Relaxed point defects in Ga4SnSb2Te (I-4)

Each is one defect in a periodic cell, named by the atoms that it adds and removes. Nearby atoms may have rearranged, and its site needn't be the most stable one. Unless it was free, the lattice is the bulk crystal's, which may come from another functional.

One Te vacancy (Ga24Sb12Sn6Te5, charge +2), relaxed in r2SCAN:
47
Lattice="3.0944 -9.2832 -6.1399 3.0944 9.2832 -6.1399 9.2832 -3.0944 6.1399" pbc="T T T"
Sb 6.181 -3.067 -9.212
Ga 7.748 -1.599 -7.653
Ga 4.646 -4.571 -7.618
Ga 4.682 1.591 -7.626
Sb 6.169 -0.051 -6.172
Sb 6.147 -6.166 -6.123
Sn 3.101 -3.094 -6.141
Sn 9.231 -3.097 -6.129
Ga 8.026 1.292 -4.919
Ga 4.339 4.884 -4.945
Ga 4.549 -7.722 -4.669
Ga 7.8 -4.703 -4.652
Ga 13.981 -4.623 -4.669
Ga 4.596 -1.564 -4.654
Ga 10.816 -1.563 -4.696
Te 6.193 -9.26 -3.076
Sb 3.085 -6.19 -3.081
Te 6.194 -3.116 -3.072
Te 12.376 -3.106 -3.068
Sb 9.31 -0.052 -3.071
Sb 3.059 -0.029 -3.105
Sb 9.297 -6.185 -3.047
Ga 10.856 -10.83 -1.466
Ga 4.602 -4.709 -1.488
Ga 1.529 -1.505 -1.477
Ga 7.757 -1.538 -1.481
Ga 10.828 1.49 -1.508
Ga 7.764 -7.688 -1.449
Ga 10.826 -4.695 -1.446
Ga 4.373 1.25 -1.228
Ga 8.032 4.95 -1.231
Sb 9.293 -9.283 -0.005
Sn 6.206 -6.129 -0.02
Sb 3.122 -3.071 -0.029
Sb 9.285 -3.105 -0.003
Sn 12.347 -0.079 -0.038
Sn 6.259 -0.012 -0.003
Sb 9.333 3.059 0.017
Ga 10.893 -7.758 1.453
Ga 7.699 -4.618 1.481
Ga 10.841 -1.563 1.48
Ga 4.692 -1.533 1.475
Ga 7.673 1.599 1.481
Sb 6.253 -3.027 3.044
Te 9.279 -6.203 3.054
Te 9.298 0.033 3.055
Sn 9.279 -3.089 6.119

One Te vacancy (Ga24Sb12Sn6Te5, charge -2), loosely relaxed in r2SCAN:
47
Lattice="3.0944 -9.2832 -6.1399 3.0944 9.2832 -6.1399 9.2832 -3.0944 6.1399" pbc="T T T"
Sb 6.209 -3.088 -9.159
Ga 4.672 -4.579 -7.558
Ga 7.749 -1.596 -7.512
Ga 4.744 1.596 -7.507
Sn 9.385 -3.331 -6.35
Sb 6.284 -6.302 -6.333
Sn 3.083 -3.075 -6.106
Sb 12.397 -0.023 -6.137
Sn 3.177 3.08 -6.001
Sn 9.225 3.06 -6.029
Sb 6.327 0.132 -5.898
Sb 6.11 6.034 -5.935
Ga 7.771 -4.734 -4.769
Ga 10.767 -1.656 -4.786
Ga 4.612 -7.675 -4.728
Ga 13.958 -4.679 -4.711
Ga 4.584 -1.475 -4.652
Ga 4.702 4.306 -4.18
Ga 7.674 1.915 -4.148
Te 6.179 -9.269 -3.081
Sb 3.124 -6.18 -3.057
Sb 9.233 -6.211 -3.069
Te 6.204 -3.125 -3.099
Sb 9.312 0 -3.073
Sb 9.202 6.23 -3.098
Te 12.402 -3.097 -3.004
Te 12.336 3.086 -3.012
Sb 3.194 0.018 -2.929
Ga 5.051 2.112 -2.233
Ga 7.434 4.16 -2.176
Ga 10.816 -10.889 -1.548
Ga 10.771 -4.716 -1.461
Ga 7.739 -1.453 -1.479
Ga 7.711 -7.7 -1.408
Ga 4.62 -4.69 -1.388
Ga 1.588 -1.56 -1.389
Ga 10.803 1.444 -1.348
Sn 6.063 0.227 -0.295
Sb 9.199 3.18 -0.112
Sb 9.263 -3.086 0.013
Ga 4.716 -1.478 1.298
Ga 7.628 1.592 1.362
Ga 10.876 -7.749 1.51
Ga 7.635 -4.571 1.473
Ga 10.932 -1.655 1.513
Te 9.289 0.029 3.007
Sn 9.284 -3.091 6.125

One Te vacancy (Ga24Sb12Sn6Te5, charge -3, atomic moments summing to 0.6 μB), loosely relaxed in r2SCAN:
47
Lattice="3.0944 -9.2832 -6.1399 3.0944 9.2832 -6.1399 9.2832 -3.0944 6.1399" pbc="T T T"
Sb 6.244 -3.147 -9.171
Te 9.268 0.008 -9.215
Sb 6.19 3.108 -9.175
Ga 4.68 -4.592 -7.554
Ga 7.732 -1.629 -7.499
Ga 4.721 1.558 -7.51
Sb 6.283 -6.302 -6.288
Sn 9.422 -3.302 -6.335
Sn 3.082 -3.076 -6.115
Sb 12.394 -0.025 -6.138
Sb 6.33 0.1 -5.957
Sn 9.183 2.999 -6.005
Sn 3.173 3.076 -6.021
Sb 6.122 6.029 -5.944
Ga 7.77 -4.679 -4.777
Ga 4.601 -7.655 -4.697
Ga 14.002 -4.724 -4.703
Ga 10.749 -1.625 -4.749
Ga 4.582 -1.463 -4.675
Ga 4.742 4.244 -4.201
Ga 7.503 1.963 -4.119
Sb 9.235 -6.195 -3.09
Te 6.194 -3.103 -3.091
Sb 9.299 0.053 -3.116
Sb 9.196 6.211 -3.098
Te 12.422 -3.119 -3.033
Te 12.345 3.112 -3.024
Sb 3.224 0.053 -2.94
Ga 5.096 2.156 -2.194
Ga 7.406 4.153 -2.108
Ga 10.806 -10.922 -1.525
Ga 10.778 -4.714 -1.477
Ga 7.76 -1.423 -1.507
Ga 7.715 -7.678 -1.414
Ga 4.635 -4.7 -1.382
Ga 1.627 -1.537 -1.404
Ga 10.804 1.454 -1.37
Sn 6.081 0.219 -0.288
Sb 9.224 3.179 -0.104
Sb 9.259 -3.081 -0.004
Sn 0.026 -0.008 0.004
Ga 4.715 -1.478 1.306
Ga 7.606 -4.582 1.434
Ga 7.642 1.596 1.365
Ga 10.871 -7.745 1.507
Ga 10.926 -1.647 1.505
Te 9.274 0.008 3.029

One Sb vacancy (Ga24Sb11Sn6Te6, charge +3), relaxed in r2SCAN:
47
Lattice="3.0944 -9.2832 -6.1399 3.0944 9.2832 -6.1399 9.2832 -3.0944 6.1399" pbc="T T T"
Sb 6.146 -3.11 -9.301
Ga 8.001 -1.885 -7.927
Ga 4.37 1.895 -7.93
Ga 4.716 -4.626 -7.634
Sb 6.208 -6.188 -6.149
Sn 9.282 -3.072 -6.032
Sn 3.074 3.041 -6.018
Ga 4.588 -7.741 -4.751
Ga 7.758 -4.674 -4.656
Ga 13.967 -4.626 -4.734
Ga 10.788 -1.432 -4.703
Ga 4.634 4.654 -4.7
Ga 4.262 -1.792 -4.387
Ga 8.093 1.79 -4.361
Sb 3.15 -6.171 -3.159
Te 6.219 -9.267 -3.133
Sb 9.287 -6.177 -3.091
Te 12.324 -3.105 -3.125
Te 12.386 3.069 -3.079
Sb 9.273 6.186 -3.065
Te 6.192 -3.099 -3.036
Sb 9.337 -0.052 -2.971
Sb 3.071 0.052 -2.981
Te 6.177 3.135 -3.004
Ga 10.812 -10.875 -1.498
Ga 7.799 -7.702 -1.489
Ga 4.579 -4.692 -1.467
Ga 10.762 -4.672 -1.474
Ga 1.53 -1.524 -1.437
Ga 7.748 -1.51 -1.391
Ga 4.67 1.488 -1.395
Ga 10.863 1.501 -1.413
Ga 7.761 4.734 -1.425
Sn 6.195 -6.201 -0.113
Sn 12.386 -6.199 -0.147
Sb 9.315 -9.27 -0.035
Sb 9.243 -3.155 0.031
Sb 3.098 -3.095 -0.017
Sn 6.222 0.001 0.038
Sb 9.282 3.095 0.001
Ga 10.894 -7.717 1.426
Ga 4.73 -1.601 1.439
Ga 7.625 -4.674 1.504
Ga 10.818 -1.641 1.502
Ga 7.698 1.584 1.477
Te 9.292 0.005 3.062
Sn 9.26 -3.081 6.095

One Sb vacancy (Ga24Sb11Sn6Te6, charge -3), loosely relaxed in r2SCAN:
47
Lattice="3.0944 -9.2832 -6.1399 3.0944 9.2832 -6.1399 9.2832 -3.0944 6.1399" pbc="T T T"
Te 9.273 -0.004 -9.193
Sb 6.202 -2.979 -9.1
Sb 6.187 2.997 -9.079
Ga 4.624 -4.502 -7.555
Ga 7.134 -0.945 -7.268
Ga 5.16 1.011 -7.325
Sn 9.057 -2.878 -6.208
Sn 3.27 2.935 -6.157
Sb 6.181 -6.173 -6.148
Sb 6.2 6.151 -6.133
Sn 9.143 2.877 -6
Sn 3.263 -2.927 -5.945
Ga 7.346 0.93 -5.056
Ga 5.084 -0.994 -5.02
Ga 13.965 -4.697 -4.677
Ga 7.773 -4.598 -4.673
Ga 10.778 -1.528 -4.71
Ga 4.601 -7.69 -4.647
Ga 4.549 4.682 -4.605
Sb 3.175 -0.051 -3.172
Sb 9.243 0.009 -3.17
Sb 9.291 -6.164 -3.083
Te 6.161 -3.072 -3.081
Te 12.391 -3.122 -3.08
Te 6.198 3.041 -3.145
Te 12.39 3.079 -3.057
Ga 10.824 -10.891 -1.455
Ga 7.724 -7.643 -1.472
Ga 1.633 -1.475 -1.477
Ga 7.792 -1.533 -1.513
Ga 10.85 1.376 -1.512
Ga 4.59 1.513 -1.517
Ga 7.606 4.777 -1.515
Ga 4.707 -4.76 -1.423
Ga 10.87 -4.757 -1.434
Sn 6.193 -0.004 -0.076
Sb 9.259 3.098 -0.053
Sb 9.326 -9.245 0
Sb 9.272 -3.143 0
Sn 0.03 -0.012 0.011
Ga 7.601 -4.699 1.424
Ga 4.689 -1.533 1.432
Ga 7.647 1.575 1.426
Ga 10.999 -7.755 1.502
Ga 10.899 -1.596 1.466
Sb 6.178 -3.075 3.052
Te 9.275 0.037 3.064

One Sb vacancy (Ga24Sb11Sn6Te6, charge +1), relaxed in r2SCAN:
47
Lattice="3.0944 -9.2832 -6.1399 3.0944 9.2832 -6.1399 9.2832 -3.0944 6.1399" pbc="T T T"
Sb 6.207 -3.036 -9.256
Sb 6.182 3.01 -9.199
Ga 4.717 -4.583 -7.703
Ga 7.252 -1.128 -7.563
Ga 5.187 1.052 -7.505
Sb 6.196 -6.158 -6.186
Sn 9.044 -2.838 -6.212
Sn 3.38 2.825 -6.194
Sn 15.445 -3.06 -6.119
Sb 6.173 6.187 -6.147
Ga 4.617 -7.672 -4.716
Ga 13.937 -4.673 -4.707
Ga 7.786 -4.603 -4.74
Ga 10.762 -1.506 -4.734
Ga 4.582 4.63 -4.701
Ga 4.274 -1.766 -4.443
Ga 8.077 1.76 -4.397
Sb 9.288 -6.154 -3.153
Te 6.144 -9.267 -3.098
Te 6.173 -3.094 -3.055
Te 12.397 -3.1 -3.083
Sb 9.272 6.204 -3.058
Sb 9.345 -0.067 -2.982
Sb 3.059 0.049 -3.003
Te 6.178 3.129 -3.017
Ga 7.767 -7.687 -1.561
Ga 10.837 -10.86 -1.493
Ga 4.541 -4.696 -1.5
Ga 10.793 -4.678 -1.528
Ga 1.519 -1.493 -1.418
Ga 7.737 -1.513 -1.396
Ga 10.968 1.388 -1.407
Ga 4.651 1.494 -1.415
Ga 7.678 4.813 -1.42
Sb 9.283 -9.258 -0.053
Sn 12.351 -6.254 -0.131
Sn 6.189 -6.183 -0.127
Sb 9.29 3.088 -0.06
Sb 9.265 -3.156 0.011
Sn 6.184 -0.007 0.041
Ga 10.909 -1.593 1.408
Ga 7.707 1.585 1.43
Ga 10.894 -7.792 1.481
Ga 7.632 -4.661 1.498
Ga 4.683 -1.589 1.467
Te 9.32 0.009 3.004
Te 9.296 -6.21 3.062

One Sb vacancy (Ga24Sb11Sn6Te6, charge -1), relaxed in r2SCAN:
47
Lattice="3.0944 -9.2832 -6.1399 3.0944 9.2832 -6.1399 9.2832 -3.0944 6.1399" pbc="T T T"
Sb 6.205 -3.043 -9.262
Sb 6.198 3.046 -9.209
Ga 4.717 -4.489 -7.6
Ga 7.204 -1.077 -7.561
Ga 5.13 1.1 -7.555
Sn 9.056 -2.829 -6.229
Sn 3.253 2.825 -6.203
Sb 6.182 6.129 -6.15
Sb 6.231 -6.103 -6.119
Sn 3.392 -2.795 -6.077
Sn 9.006 2.742 -6.061
Ga 10.8 -1.45 -4.771
Ga 5.131 -0.949 -4.753
Ga 4.626 -7.661 -4.712
Ga 13.949 -4.689 -4.741
Ga 7.253 0.898 -4.744
Ga 4.549 4.593 -4.696
Ga 7.808 -4.523 -4.626
Te 6.169 -9.275 -3.116
Sb 9.295 -6.133 -3.054
Te 12.383 -3.092 -3.141
Sb 9.246 -0.083 -3.075
Sb 3.174 0.024 -3.053
Te 6.154 3.059 -3.093
Sb 9.261 6.188 -3.072
Te 6.182 -3.089 -2.983
Te 12.378 3.055 -3.032
Ga 10.844 -10.867 -1.487
Ga 7.713 -7.667 -1.494
Ga 1.62 -1.481 -1.461
Ga 10.84 1.352 -1.467
Ga 7.615 4.785 -1.482
Ga 4.621 -4.793 -1.43
Ga 10.871 -4.668 -1.446
Ga 7.8 -1.582 -1.392
Ga 4.617 1.549 -1.419
Sb 9.231 3.086 -0.058
Sb 9.384 -9.17 -0.041
Sn 0.025 0.015 -0.013
Sn 6.199 -0.007 -0.016
Sb 9.208 -3.246 0.101
Ga 4.686 -1.587 1.431
Ga 11.06 -7.598 1.461
Ga 7.496 -4.847 1.506
Ga 10.876 -1.644 1.491
Ga 7.653 1.577 1.475
Te 9.314 0.058 3.07

One Sb vacancy (Ga24Sb11Sn6Te6, charge -2, atomic moments summing to 0.6 μB), loosely relaxed in r2SCAN:
47
Lattice="3.0944 -9.2832 -6.1399 3.0944 9.2832 -6.1399 9.2832 -3.0944 6.1399" pbc="T T T"
Sb 6.206 -3.006 -9.175
Sb 6.194 3.014 -9.145
Ga 4.673 -4.496 -7.578
Ga 5.12 1.066 -7.451
Ga 7.162 -0.994 -7.41
Sn 9.059 -2.845 -6.211
Sn 3.246 2.887 -6.17
Sb 6.211 -6.137 -6.137
Sb 6.19 6.136 -6.136
Sn 3.321 -2.863 -6.022
Sn 9.084 2.806 -6.044
Ga 5.111 -0.954 -4.903
Ga 7.294 0.877 -4.938
Ga 4.62 -7.678 -4.682
Ga 13.959 -4.692 -4.705
Ga 10.79 -1.476 -4.732
Ga 7.792 -4.56 -4.649
Ga 4.552 4.632 -4.638
Te 6.176 -9.28 -3.081
Sb 9.297 -6.148 -3.075
Te 12.387 -3.104 -3.107
Sb 3.172 -0.014 -3.115
Sb 9.236 -0.034 -3.12
Te 6.193 3.049 -3.121
Te 6.173 -3.087 -3.031
Te 12.386 3.062 -3.038
Ga 10.84 -10.881 -1.469
Ga 7.733 -7.659 -1.49
Ga 1.63 -1.481 -1.467
Ga 10.835 1.366 -1.486
Ga 4.609 1.535 -1.48
Ga 7.607 4.789 -1.494
Ga 4.66 -4.776 -1.427
Ga 10.862 -4.709 -1.442
Ga 7.794 -1.559 -1.447
Sb 9.243 3.097 -0.052
Sb 9.362 -9.208 -0.019
Sn 0.032 -0.001 0.001
Sn 6.193 -0.003 -0.049
Sb 9.231 -3.2 0.058
Ga 4.694 -1.563 1.433
Ga 7.652 1.574 1.447
Ga 11.034 -7.676 1.486
Ga 7.548 -4.786 1.474
Ga 10.879 -1.623 1.484
Sb 6.176 -3.088 3.064
Te 9.295 0.051 3.07

One Sb vacancy (Ga24Sb11Sn6Te6, charge -4, atomic moments summing to 0.6 μB), relaxed in r2SCAN:
47
Lattice="3.0944 -9.2832 -6.1399 3.0944 9.2832 -6.1399 9.2832 -3.0944 6.1399" pbc="T T T"
Te 9.279 -0.015 -9.185
Sb 6.217 -2.971 -9.074
Sb 6.173 3.006 -9.054
Ga 4.629 -4.511 -7.549
Ga 7.146 -0.981 -7.171
Ga 5.129 1.063 -7.205
Sn 9.08 -2.925 -6.238
Sn 3.232 3.005 -6.211
Sb 6.177 -6.193 -6.136
Sb 6.204 6.165 -6.134
Sn 3.258 -2.932 -5.953
Sn 9.141 2.879 -5.997
Ga 5.119 -0.994 -5.093
Ga 7.279 0.939 -5.112
Ga 13.977 -4.697 -4.658
Ga 7.808 -4.63 -4.679
Ga 10.76 -1.58 -4.703
Ga 4.589 -7.693 -4.616
Ga 4.507 4.706 -4.615
Sb 3.195 -0.049 -3.219
Sb 9.214 0.022 -3.215
Sb 9.303 -6.185 -3.068
Te 6.179 -3.095 -3.093
Te 12.411 -3.1 -3.062
Te 6.179 3.062 -3.149
Ga 7.73 -7.657 -1.456
Ga 1.651 -1.456 -1.5
Ga 7.794 -1.528 -1.535
Ga 10.796 1.395 -1.512
Ga 4.586 1.506 -1.533
Ga 7.61 4.75 -1.493
Ga 10.82 -10.902 -1.449
Ga 4.715 -4.751 -1.418
Ga 10.883 -4.749 -1.437
Sn 6.198 -0.006 -0.09
Sb 9.316 -9.269 0.016
Sb 9.283 -3.126 -0.012
Sn 0.04 -0.015 0.011
Sb 9.258 3.105 -0.043
Ga 7.614 -4.692 1.413
Ga 10.917 -1.556 1.439
Ga 4.7 -1.524 1.441
Ga 7.651 1.567 1.428
Ga 11.01 -7.766 1.504
Te 9.298 -6.192 3.08
Sb 6.18 -3.092 3.055
Te 9.274 0.021 3.065

One Sn vacancy (Ga24Sb12Sn5Te6, charge -4), loosely relaxed in r2SCAN:
47
Lattice="3.0944 -9.2832 -6.1399 3.0944 9.2832 -6.1399 9.2832 -3.0944 6.1399" pbc="T T T"
Sb 6.193 -2.951 -9.391
Te 9.271 -0.013 -9.226
Ga 4.732 -4.476 -7.705
Ga 4.644 1.627 -7.674
Ga 7.731 -1.652 -7.639
Sb 6.022 -6.238 -6.157
Sb 12.454 -0.131 -6.165
Sb 6.139 -0.031 -6.166
Sn 3.115 3.106 -6.161
Sn 9.278 -3.132 -6.13
Ga 4.038 -8.203 -5.231
Ga 14.53 -4.138 -5.207
Ga 7.727 -4.742 -4.734
Ga 10.765 -1.526 -4.65
Ga 7.767 1.511 -4.716
Ga 4.63 4.704 -4.702
Ga 4.461 -1.49 -4.635
Sb 3.128 -6.302 -3.239
Sb 9.285 -6.203 -3.084
Te 6.158 -3.096 -3.083
Te 12.384 -3.103 -3.118
Sb 9.248 0.004 -3.066
Te 6.201 3.083 -3.075
Te 12.376 3.108 -3.046
Sb 2.969 -0.017 -2.925
Ga 7.799 -7.794 -1.458
Ga 4.542 -4.763 -1.501
Ga 10.793 -4.641 -1.477
Ga 10.785 1.517 -1.464
Ga 7.713 -1.473 -1.424
Ga 4.566 1.53 -1.437
Ga 7.82 4.673 -1.436
Ga 11.318 -11.258 -1.011
Ga 1.143 -1.129 -0.946
Sn 6.206 -6.217 -0.052
Sn 12.343 -6.2 -0.033
Sb 9.257 -3.083 0.048
Sb 3.119 -3.027 -0.01
Sn 6.163 0.042 0.054
Sb 9.439 3.213 0.059
Ga 7.783 1.623 1.427
Ga 10.829 -7.787 1.467
Ga 7.634 -4.658 1.516
Ga 10.915 -1.528 1.509
Ga 4.774 -1.623 1.595
Te 9.306 0.047 3.085
Sb 6.357 -3.069 3.232

One Sn vacancy (Ga24Sb12Sn5Te6, charge +2), relaxed in r2SCAN:
47
Lattice="3.0944 -9.2832 -6.1399 3.0944 9.2832 -6.1399 9.2832 -3.0944 6.1399" pbc="T T T"
Sb 6.246 -3.113 -9.201
Te 9.297 -0.027 -9.178
Sb 6.104 3.14 -9.137
Ga 4.597 -4.594 -7.648
Ga 7.676 -1.586 -7.537
Ga 4.66 1.566 -7.533
Sb 6.225 -6.187 -6.263
Sn 9.272 -3.123 -6.158
Sb 6.147 -0.023 -6.067
Ga 4.6 4.691 -4.762
Ga 7.789 -4.687 -4.664
Ga 10.776 -1.536 -4.725
Ga 7.8 1.53 -4.695
Ga 4.528 -1.574 -4.638
Ga 4.896 -7.364 -4.364
Ga 13.641 -5.005 -4.408
Sb 9.305 -6.204 -3.074
Te 6.192 -3.09 -3.079
Te 12.363 -3.089 -3.057
Sb 3.032 0.021 -3.074
Sb 9.316 0.011 -3.122
Te 6.185 3.125 -3.138
Ga 4.661 1.465 -1.566
Ga 10.867 1.514 -1.564
Ga 7.723 4.755 -1.565
Ga 7.809 -1.479 -1.495
Ga 7.864 -7.751 -1.443
Ga 10.768 -4.707 -1.424
Ga 4.58 -4.594 -1.445
Ga 1.184 -1.071 -1.394
Sb 9.452 -9.505 -0.056
Sn 6.223 0.018 -0.061
Sb 9.236 3.063 -0.15
Sn 6.185 -6.204 -0.04
Sn 12.36 -6.203 -0.009
Sb 9.278 -3.076 0.004
Sb 2.945 -2.883 -0.028
Sn 12.361 0.035 -0.049
Ga 10.865 -7.797 1.405
Ga 7.664 -4.646 1.423
Ga 4.725 -1.524 1.419
Ga 10.909 -1.529 1.427
Ga 7.685 1.551 1.466
Te 9.296 -6.125 3.048
Sb 6.249 -3.09 3.042
Te 9.292 -0.066 3.075
Ga 8.118 -2.037 4.74

One Sn vacancy (Ga24Sb12Sn5Te6, charge -2), loosely relaxed in r2SCAN:
47
Lattice="3.0944 -9.2832 -6.1399 3.0944 9.2832 -6.1399 9.2832 -3.0944 6.1399" pbc="T T T"
Sb 6.176 -2.931 -9.348
Te 9.326 -0.029 -9.181
Ga 4.688 -4.508 -7.711
Ga 7.729 -1.644 -7.616
Ga 4.651 1.626 -7.64
Sb 6.064 -6.232 -6.172
Sb 12.528 -0.221 -6.15
Sn 9.276 -3.146 -6.123
Sb 6.147 -0.03 -6.148
Ga 4.301 -8.228 -4.999
Ga 14.274 -4.106 -4.978
Ga 7.749 -4.761 -4.715
Ga 4.504 -1.537 -4.652
Ga 7.766 1.516 -4.705
Ga 4.579 4.763 -4.737
Ga 10.766 -1.549 -4.646
Sb 3.121 -6.318 -3.214
Sb 9.312 -6.232 -3.071
Te 6.177 -3.11 -3.084
Sb 9.263 0.018 -3.072
Te 6.186 3.134 -3.122
Te 12.328 -3.093 -3.037
Sb 3.058 0.052 -3.015
Sb 9.339 6.127 -3.012
Ga 7.854 -7.803 -1.453
Ga 4.536 -4.73 -1.542
Ga 4.61 1.578 -1.482
Ga 10.813 1.555 -1.509
Ga 7.773 4.644 -1.45
Ga 10.768 -4.674 -1.425
Ga 7.738 -1.473 -1.44
Ga 11.127 -11.63 -1.072
Ga 1.25 -0.751 -1.085
Sn 6.198 -6.223 -0.05
Sb 3.014 -2.914 -0.06
Sn 12.345 -6.223 -0.018
Sn 6.187 0.065 0.016
Sn 12.386 0.05 -0.047
Sb 9.414 3.192 0.044
Sb 9.26 -3.076 0.059
Ga 10.847 -7.805 1.467
Ga 7.659 -4.686 1.478
Ga 4.748 -1.564 1.521
Ga 10.911 -1.485 1.483
Ga 7.799 1.587 1.452
Te 9.303 -6.145 3.078
Te 9.285 -0.049 3.144

One Sn vacancy (Ga24Sb12Sn5Te6, charge +1, atomic moments summing to 0.6 μB), relaxed in r2SCAN:
47
Lattice="3.0944 -9.2832 -6.1399 3.0944 9.2832 -6.1399 9.2832 -3.0944 6.1399" pbc="T T T"
Sb 6.264 -3.088 -9.236
Te 9.301 -0.023 -9.213
Sb 6.089 3.14 -9.169
Ga 4.601 -4.569 -7.679
Ga 7.696 -1.573 -7.558
Ga 4.655 1.571 -7.545
Sb 6.222 -6.178 -6.283
Sn 9.278 -3.126 -6.172
Sb 12.484 -0.183 -6.209
Sb 6.151 -0.025 -6.088
Ga 4.631 4.687 -4.776
Ga 7.791 -4.685 -4.671
Ga 10.747 -1.509 -4.725
Ga 7.794 1.532 -4.7
Ga 4.516 -1.549 -4.634
Ga 13.688 -4.945 -4.473
Ga 4.864 -7.381 -4.408
Sb 9.302 -6.203 -3.077
Te 6.19 -3.096 -3.086
Te 12.361 -3.078 -3.078
Sb 9.287 0.009 -3.107
Te 6.18 3.116 -3.132
Sb 3.006 -0.012 -3.041
Ga 4.654 1.445 -1.569
Ga 10.873 1.505 -1.577
Ga 7.739 4.756 -1.582
Ga 7.79 -1.489 -1.478
Ga 7.839 -7.732 -1.431
Ga 10.774 -4.708 -1.429
Ga 4.591 -4.633 -1.449
Ga 1.15 -1.109 -1.264
Ga 11.244 -11.318 -1.249
Sb 9.249 3.068 -0.164
Sb 3.01 -2.938 -0.054
Sn 6.189 -6.198 -0.036
Sn 12.364 -6.206 -0.009
Sb 9.281 -3.08 0.009
Sn 6.214 0.016 -0.043
Sn 12.359 0.029 -0.036
Ga 10.812 -7.785 1.39
Ga 7.653 -4.635 1.444
Ga 4.754 -1.586 1.425
Ga 10.913 -1.539 1.452
Ga 7.704 1.553 1.472
Te 9.299 -6.141 3.037
Sb 6.291 -3.058 3.086
Te 9.288 -0.048 3.073

One Sn vacancy (Ga24Sb12Sn5Te6, charge -3, atomic moments summing to 0.6 μB), loosely relaxed in r2SCAN:
47
Lattice="3.0944 -9.2832 -6.1399 3.0944 9.2832 -6.1399 9.2832 -3.0944 6.1399" pbc="T T T"
Sb 6.187 -2.964 -9.376
Te 9.265 -0.005 -9.229
Ga 4.713 -4.491 -7.707
Ga 4.652 1.625 -7.664
Ga 7.723 -1.647 -7.645
Sb 6.046 -6.227 -6.157
Sb 12.481 -0.154 -6.159
Sb 6.139 -0.034 -6.157
Sn 3.109 3.111 -6.168
Sn 9.282 -3.131 -6.137
Ga 4.133 -8.174 -5.152
Ga 14.433 -4.147 -5.12
Ga 7.742 -4.737 -4.734
Ga 10.772 -1.533 -4.657
Ga 7.766 1.509 -4.716
Ga 4.619 4.706 -4.714
Ga 4.471 -1.498 -4.635
Sb 3.123 -6.297 -3.224
Sb 9.296 -6.206 -3.085
Te 6.165 -3.099 -3.084
Te 12.383 -3.105 -3.098
Sb 9.257 0.006 -3.073
Te 6.199 3.09 -3.083
Te 12.377 3.118 -3.041
Sb 2.988 -0.006 -2.937
Ga 7.814 -7.788 -1.475
Ga 4.541 -4.747 -1.522
Ga 10.787 -4.654 -1.465
Ga 4.578 1.54 -1.453
Ga 10.788 1.525 -1.48
Ga 7.807 4.661 -1.451
Ga 7.724 -1.475 -1.437
Ga 11.316 -11.386 -1.026
Ga 1.105 -1.003 -0.991
Sn 6.203 -6.214 -0.037
Sn 12.348 -6.201 -0.025
Sb 9.262 -3.076 0.047
Sb 3.082 -3.001 -0.015
Sn 6.174 0.046 0.041
Sb 9.424 3.196 0.065
Ga 7.785 1.602 1.438
Ga 10.838 -7.78 1.465
Ga 7.65 -4.659 1.505
Ga 10.917 -1.52 1.506
Ga 4.762 -1.605 1.561
Te 9.298 0.009 3.11
Sb 6.329 -3.088 3.209

One Ga vacancy (Ga23Sb12Sn6Te6, charge -3), loosely relaxed in r2SCAN:
47
Lattice="3.0944 -9.2832 -6.1399 3.0944 9.2832 -6.1399 9.2832 -3.0944 6.1399" pbc="T T T"
Sb 6.188 -3.072 -9.226
Ga 4.72 1.69 -7.693
Ga 4.736 -4.595 -7.558
Ga 7.767 -1.597 -7.629
Sb 6.176 0.002 -6.18
Sn 3.113 3.079 -6.161
Sn 9.254 -3.134 -6.136
Sb 5.97 -6.36 -6.024
Sn 3.42 -8.863 -5.752
Ga 7.702 -4.765 -4.781
Ga 14.113 -4.54 -4.795
Ga 4.544 -1.509 -4.693
Ga 10.761 -1.543 -4.692
Ga 7.789 1.53 -4.71
Ga 4.58 4.682 -4.684
Sb 3.216 -6.365 -3.327
Te 6.155 -9.298 -3.117
Sb 9.25 -6.208 -3.097
Te 6.169 -3.113 -3.098
Te 12.37 -3.097 -3.078
Sb 9.268 -0.004 -3.084
Te 6.195 3.094 -3.076
Sb 3.082 -0.012 -3.023
Te 12.364 3.121 -3.048
Ga 4.5 -4.786 -1.557
Ga 7.708 -7.768 -1.508
Ga 10.783 -4.707 -1.479
Ga 7.711 -1.485 -1.463
Ga 10.803 1.488 -1.463
Ga 7.772 4.699 -1.462
Ga 4.55 1.568 -1.406
Ga 10.928 -10.972 -1.333
Ga 1.454 -1.373 -1.269
Sn 6.171 -6.19 -0.076
Sb 9.28 -9.295 -0.02
Sn 12.35 -6.21 -0.018
Sb 3.114 -3.102 -0.008
Sb 9.257 -3.1 -0.002
Sn 6.141 0.007 0.001
Sb 9.315 3.115 0.012
Ga 10.888 -7.798 1.51
Ga 7.643 -4.654 1.457
Ga 4.696 -1.584 1.539
Ga 10.905 -1.584 1.47
Ga 7.69 1.559 1.453
Sb 6.254 -3.092 3.112
Te 9.303 0.015 3.071
